Relaxed surfaces of SnCdRhLi (F-43m)

Miller indices refer to the conventional cell with roughly a = 6.4 Å. A slab's termination, or an adsorbate's site, needn't be the most stable one. Unless it was free, the lattice is the bulk crystal's, which may come from another functional.

A (111) slab (2 Cd, 2 Li, 2 Rh and 2 Sn atoms), relaxed in RPBE with the first 4 atoms held:
8
Lattice="4.6426 0 0 -2.3213 4.0206 0 0 0 21.0137" pbc="T T F"
Sn 0 0 9.085
Li 0 2.68 10.033
Cd 2.321 1.34 10.981
Rh 0 0 11.928
Cd 0 2.68 7.127
Rh 2.321 1.34 8.252
Sn 0 2.68 12.834
Li 2.321 1.34 13.746

A (111) slab (2 Cd, 2 Li, 2 Rh and 2 Sn atoms), relaxed in RPBE with the first 4 atoms held:
8
Lattice="4.6426 0 0 -2.3213 4.0206 0 0 0 21.0137" pbc="T T F"
Cd 0 2.68 5.877
Rh 2.321 1.34 7.002
Sn 0 0 7.835
Li 0 2.68 8.783
Cd 2.321 1.34 9.782
Rh 0 0 10.837
Sn 0 2.68 11.64
Li 2.321 1.34 12.553

A (111) slab with H added as an adsorbate (6 Cd, 1 H, 6 Li, 6 Rh and 6 Sn atoms), relaxed in RPBE with the first 12 atoms held:
25
Lattice="0 8.0413 0 -6.9639 4.0206 0 0 0 21.0137" pbc="T T F"
Cd -4.643 2.68 5.877
Cd 0 2.68 5.877
Cd -2.321 6.701 5.877
Rh -2.321 1.34 7.002
Rh -4.643 5.361 7.002
Rh 0 5.361 7.002
Sn 0 0 7.835
Sn -2.321 4.021 7.835
Sn -4.643 8.041 7.835
Li -4.643 2.68 8.783
Li 0 2.68 8.783
Li -2.321 6.701 8.783
Cd -2.321 1.445 9.813
Cd -4.551 5.308 9.813
Cd -0.091 5.308 9.813
Rh 0 0 10.739
Rh -4.642 8.041 10.739
Rh -2.321 4.019 11.341
Sn -6.864 6.644 11.663
Sn -2.321 6.813 11.664
Sn -4.742 10.665 11.663
Li -2.321 1.46 12.622
Li -4.54 5.301 12.624
Li -0.103 5.3 12.623
H -2.317 4.005 12.935

A (111) slab with H added as an adsorbate (6 Cd, 1 H, 6 Li, 6 Rh and 6 Sn atoms), relaxed in RPBE with the first 12 atoms held:
25
Lattice="0 8.0413 0 -6.9639 4.0206 0 0 0 21.0137" pbc="T T F"
Li -2.321 1.34 6.018
Li -4.643 5.361 6.018
Li 0 5.361 6.018
Sn -4.643 2.68 6.93
Sn 0 2.68 6.93
Sn -2.321 6.701 6.93
Rh 0 0 7.835
Rh -2.321 4.021 7.835
Rh -4.643 8.041 7.835
Cd -2.321 1.34 8.783
Cd -4.643 5.361 8.783
Cd 0 5.361 8.783
Li -6.957 6.705 9.821
Li -2.327 6.71 9.823
Li -4.638 10.713 9.823
Sn -2.322 4.028 10.773
Sn -4.649 8.037 10.79
Sn -6.958 12.057 10.773
Rh -4.645 5.369 11.526
Rh -6.958 9.375 11.526
Rh -2.334 9.374 11.654
Cd -4.642 2.694 12.739
Cd -0.014 2.673 12.728
Cd -2.309 6.695 12.739
H -1.975 1.539 13.262

A (110) slab (4 Cd, 4 Li, 4 Rh and 4 Sn atoms), relaxed in RPBE:
16
Lattice="4.6426 0 0 0 6.5657 0 0 0 21.3439" pbc="T T F"
Cd 0 3.212 7.02
Sn 0 0.128 7.108
Li 2.321 5.025 7.169
Rh 2.321 1.588 7.436
Rh 0 4.892 9.381
Li 0 1.628 9.456
Sn 2.321 3.273 9.543
Cd 2.321 6.517 9.617
Cd 0 3.234 11.727
Sn 0 6.555 11.801
Li 2.321 4.911 11.888
Rh 2.321 1.609 11.963
Rh 0 4.871 13.908
Li 0 1.742 14.175
Sn 2.321 3.411 14.236
Cd 2.321 6.495 14.324

A (110) slab with H added as an adsorbate (8 Cd, 1 H, 8 Li, 8 Rh and 8 Sn atoms), relaxed in RPBE with the first 16 atoms held:
33
Lattice="4.6426 6.5657 0 -4.6426 6.5657 0 0 0 21.3439" pbc="T T F"
Cd 0 3.212 5.77
Cd 0 9.778 5.77
Sn 0 0.128 5.858
Li -2.321 5.025 5.919
Li 2.321 5.025 5.919
Sn 0 6.694 5.858
Rh -2.321 8.153 6.186
Rh 2.321 8.153 6.186
Rh 0 4.892 8.131
Rh 0 11.458 8.131
Li 0 1.628 8.206
Li 0 8.193 8.206
Sn -2.321 9.838 8.293
Sn 2.321 9.838 8.293
Cd -2.321 6.517 8.367
Cd 2.321 6.517 8.367
Cd -0.002 3.205 10.491
Sn 4.639 6.564 10.524
Cd 0.002 9.843 10.549
Li -2.303 4.924 10.642
Li 2.302 4.923 10.645
Sn -0.004 6.567 10.564
Rh -2.306 8.156 10.661
Rh 2.307 8.152 10.719
Rh -0.017 4.849 12.65
Rh -0.036 11.608 12.751
Li -0.005 1.616 12.989
Sn -2.33 3.412 12.99
Sn 2.316 3.395 12.969
Li -0.01 8.338 12.966
Cd -2.253 6.53 13.091
Cd 2.228 6.513 13.106
H -4.339 6.297 13.85

A (110) slab with H added as an adsorbate (8 Cd, 1 H, 8 Li, 8 Rh and 8 Sn atoms), relaxed in RPBE with the first 16 atoms held:
33
Lattice="4.6426 6.5657 0 -4.6426 6.5657 0 0 0 21.3439" pbc="T T F"
Cd 0 3.212 5.77
Cd 0 9.778 5.77
Sn 0 0.128 5.858
Li -2.321 5.025 5.919
Li 2.321 5.025 5.919
Sn 0 6.694 5.858
Rh -2.321 8.153 6.186
Rh 2.321 8.153 6.186
Rh 0 4.892 8.131
Rh 0 11.458 8.131
Li 0 1.628 8.206
Li 0 8.193 8.206
Sn -2.321 9.838 8.293
Sn 2.321 9.838 8.293
Cd -2.321 6.517 8.367
Cd 2.321 6.517 8.367
Cd 0 3.235 10.482
Cd 0 9.776 10.466
Li -2.321 4.907 10.648
Li 2.321 4.907 10.648
Sn 0 6.545 10.566
Sn 0 13.119 10.564
Rh -2.331 8.159 10.74
Rh 2.331 8.159 10.74
Rh 0 11.416 12.643
Rh 0 4.816 12.758
Li 0 1.755 12.943
Sn -2.356 3.393 12.997
Sn 2.356 3.393 12.997
Li 0 8.276 12.964
Cd -2.324 6.476 13.094
Cd 2.324 6.476 13.094
H 0 4.67 14.357
